Relaxed surfaces of Nb15O37 (Fmmm)

Miller indices refer to the conventional cell with roughly a = 20.8 Å, b = 3.8 Å, c = 36.6 Å. A slab's termination, or an adsorbate's site, needn't be the most stable one. Unless it was free, the lattice is the bulk crystal's, which may come from another functional.

A (001) slab (15 Nb and 37 O atoms), relaxed in r2SCAN:
52
Lattice="3.8239 0 0 1.912 10.429 0 0 0 31.3897" pbc="T T F"
O 0 0 7.365
O 1.912 2.052 7.475
O 3.824 4.372 7.482
O 1.912 6.057 7.482
O 3.824 8.377 7.475
Nb 1.912 0 7.858
Nb 1.912 3.835 7.917
Nb 3.824 6.594 7.917
O 1.912 0 9.595
O 1.912 3.886 9.663
O 3.824 6.543 9.663
O 0 0 11.583
O 1.912 2.015 11.687
O 3.824 4.353 11.664
O 1.912 6.076 11.664
O 3.824 8.414 11.687
Nb 1.912 0 11.867
Nb 1.912 3.824 11.875
Nb 3.824 6.605 11.875
O 1.912 0 13.698
O 1.912 3.939 13.709
O 3.824 6.49 13.709
O 0 0 15.695
Nb 1.912 0 15.695
O 1.912 2.01 15.695
Nb 1.912 3.821 15.695
O 3.824 4.342 15.695
O 1.912 6.087 15.695
Nb 3.824 6.608 15.695
O 3.824 8.419 15.695
O 1.912 0 17.691
O 1.912 3.939 17.68
O 3.824 6.49 17.68
Nb 1.912 0 19.522
Nb 1.912 3.824 19.515
Nb 3.824 6.605 19.515
O 1.912 2.015 19.703
O 3.824 4.353 19.726
O 1.912 6.076 19.726
O 3.824 8.414 19.703
O 0 0 19.807
O 1.912 3.886 21.727
O 3.824 6.543 21.727
O 1.912 0 21.795
Nb 1.912 0 23.531
Nb 1.912 3.835 23.472
Nb 3.824 6.594 23.472
O 1.912 2.052 23.914
O 3.824 4.372 23.908
O 1.912 6.057 23.908
O 3.824 8.377 23.914
O 0 0 24.025

A (001) slab with F added as an adsorbate (1 F, 30 Nb and 74 O atoms), relaxed in r2SCAN with the first 60 atoms held:
105
Lattice="7.6478 0 0 1.912 10.429 0 0 0 31.3897" pbc="T T F"
O 0 0 6.115
O 3.824 0 6.115
O 1.912 2.052 6.225
O 5.736 2.052 6.225
O 3.824 4.372 6.232
O 7.648 4.372 6.232
O 1.912 6.057 6.232
O 5.736 6.057 6.232
O 3.824 8.377 6.225
O 7.648 8.377 6.225
Nb 1.912 0 6.608
Nb 5.736 0 6.608
Nb 1.912 3.835 6.667
Nb 5.736 3.835 6.667
Nb 3.824 6.594 6.667
Nb 7.648 6.594 6.667
O 1.912 0 8.345
O 5.736 0 8.345
O 1.912 3.886 8.413
O 5.736 3.886 8.413
O 3.824 6.543 8.413
O 7.648 6.543 8.413
O 0 0 10.333
O 3.824 0 10.333
O 1.912 2.015 10.437
O 5.736 2.015 10.437
O 3.824 4.353 10.414
O 7.648 4.353 10.414
O 1.912 6.076 10.414
O 5.736 6.076 10.414
O 3.824 8.414 10.437
O 7.648 8.414 10.437
Nb 1.912 0 10.617
Nb 5.736 0 10.617
Nb 1.912 3.824 10.625
Nb 5.736 3.824 10.625
Nb 3.824 6.605 10.625
Nb 7.648 6.605 10.625
O 1.912 0 12.448
O 5.736 0 12.448
O 1.912 3.939 12.459
O 5.736 3.939 12.459
O 3.824 6.49 12.459
O 7.648 6.49 12.459
O 0 0 14.445
Nb 1.912 0 14.445
O 3.824 0 14.445
Nb 5.736 0 14.445
O 1.912 2.01 14.445
O 5.736 2.01 14.445
Nb 1.912 3.821 14.445
Nb 5.736 3.821 14.445
O 3.824 4.342 14.445
O 7.648 4.342 14.445
O 1.912 6.087 14.445
O 5.736 6.087 14.445
Nb 3.824 6.608 14.445
Nb 7.648 6.608 14.445
O 3.824 8.419 14.445
O 7.648 8.419 14.445
O 1.927 0.035 16.413
O 5.754 0.001 16.41
O 1.903 3.922 16.443
O 5.728 3.961 16.396
O 3.812 6.453 16.391
O 7.643 6.475 16.397
Nb 5.714 3.827 18.246
Nb 3.802 6.616 18.239
Nb 7.627 6.614 18.244
Nb 2.005 0.014 18.258
Nb 5.829 0.005 18.254
Nb 1.891 3.824 18.343
O 3.804 8.423 18.331
O 5.717 2.015 18.388
O 3.814 4.36 18.438
O 7.623 4.365 18.435
O 1.894 6.105 18.434
O 5.718 6.088 18.405
O 7.626 8.425 18.384
O 0.004 0.011 18.522
O 3.831 0.015 18.517
O 1.889 2.007 18.491
O 5.723 3.864 20.376
O 3.855 6.608 20.385
O 7.58 6.578 20.386
O 1.895 3.974 20.46
O 3.825 10.24 20.45
O 7.643 10.409 20.469
Nb 5.719 3.813 22.131
Nb 3.798 6.566 22.14
Nb 7.631 6.588 22.139
Nb 3.824 10.336 22.193
Nb 7.644 10.41 22.213
Nb 1.885 3.749 22.302
O 1.88 1.921 22.413
O 3.845 4.386 22.464
O 7.588 4.383 22.473
O 1.888 6.137 22.473
O 5.721 2.018 22.575
O 5.719 6.042 22.569
O 7.601 8.371 22.599
O 3.83 8.332 22.667
O 5.718 10.392 22.679
O 9.54 10.366 22.675
F 1.905 4.023 24.218

A (001) slab (30 Nb and 74 O atoms), relaxed in r2SCAN with the first 60 atoms held:
104
Lattice="7.6478 0 0 1.912 10.429 0 0 0 31.3897" pbc="T T F"
O 0 0 6.115
O 3.824 0 6.115
O 1.912 2.052 6.225
O 5.736 2.052 6.225
O 3.824 4.372 6.232
O 7.648 4.372 6.232
O 1.912 6.057 6.232
O 5.736 6.057 6.232
O 3.824 8.377 6.225
O 7.648 8.377 6.225
Nb 1.912 0 6.608
Nb 5.736 0 6.608
Nb 1.912 3.835 6.667
Nb 5.736 3.835 6.667
Nb 3.824 6.594 6.667
Nb 7.648 6.594 6.667
O 1.912 0 8.345
O 5.736 0 8.345
O 1.912 3.886 8.413
O 5.736 3.886 8.413
O 3.824 6.543 8.413
O 7.648 6.543 8.413
O 0 0 10.333
O 3.824 0 10.333
O 1.912 2.015 10.437
O 5.736 2.015 10.437
O 3.824 4.353 10.414
O 7.648 4.353 10.414
O 1.912 6.076 10.414
O 5.736 6.076 10.414
O 3.824 8.414 10.437
O 7.648 8.414 10.437
Nb 1.912 0 10.617
Nb 5.736 0 10.617
Nb 1.912 3.824 10.625
Nb 5.736 3.824 10.625
Nb 3.824 6.605 10.625
Nb 7.648 6.605 10.625
O 1.912 0 12.448
O 5.736 0 12.448
O 1.912 3.939 12.459
O 5.736 3.939 12.459
O 3.824 6.49 12.459
O 7.648 6.49 12.459
O 0 0 14.445
Nb 1.912 0 14.445
O 3.824 0 14.445
Nb 5.736 0 14.445
O 1.912 2.01 14.445
O 5.736 2.01 14.445
Nb 1.912 3.821 14.445
Nb 5.736 3.821 14.445
O 3.824 4.342 14.445
O 7.648 4.342 14.445
O 1.912 6.087 14.445
O 5.736 6.087 14.445
Nb 3.824 6.608 14.445
Nb 7.648 6.608 14.445
O 3.824 8.419 14.445
O 7.648 8.419 14.445
O 1.927 0.001 16.442
O 5.751 0.001 16.442
O 1.904 3.938 16.432
O 5.727 3.938 16.432
O 3.816 6.491 16.432
O 7.64 6.492 16.432
Nb 1.981 0.001 18.273
Nb 5.805 0.001 18.273
Nb 1.894 3.824 18.265
Nb 5.718 3.824 18.266
Nb 3.806 6.607 18.266
Nb 7.63 6.607 18.266
O 1.892 2.015 18.453
O 5.717 2.015 18.452
O 3.808 4.353 18.477
O 7.632 4.354 18.476
O 1.896 6.078 18.477
O 5.72 6.077 18.476
O 3.805 8.416 18.451
O 7.628 8.416 18.452
O 3.822 0.001 18.565
O 7.646 0 18.565
O 1.906 -0.001 20.548
O 5.73 0 20.547
O 1.899 3.884 20.479
O 5.724 3.883 20.478
O 3.811 6.548 20.478
O 7.636 6.547 20.479
Nb 1.9 3.834 22.225
Nb 5.724 3.834 22.225
Nb 3.812 6.595 22.225
Nb 7.636 6.595 22.225
Nb 1.905 0 22.284
Nb 5.729 -0.001 22.284
O 1.901 2.053 22.671
O 5.725 2.052 22.67
O 3.812 4.371 22.659
O 7.636 4.372 22.659
O 1.9 6.057 22.659
O 5.724 6.058 22.659
O 3.813 8.376 22.671
O 7.637 8.376 22.671
O 3.814 0 22.776
O 7.638 0 22.776
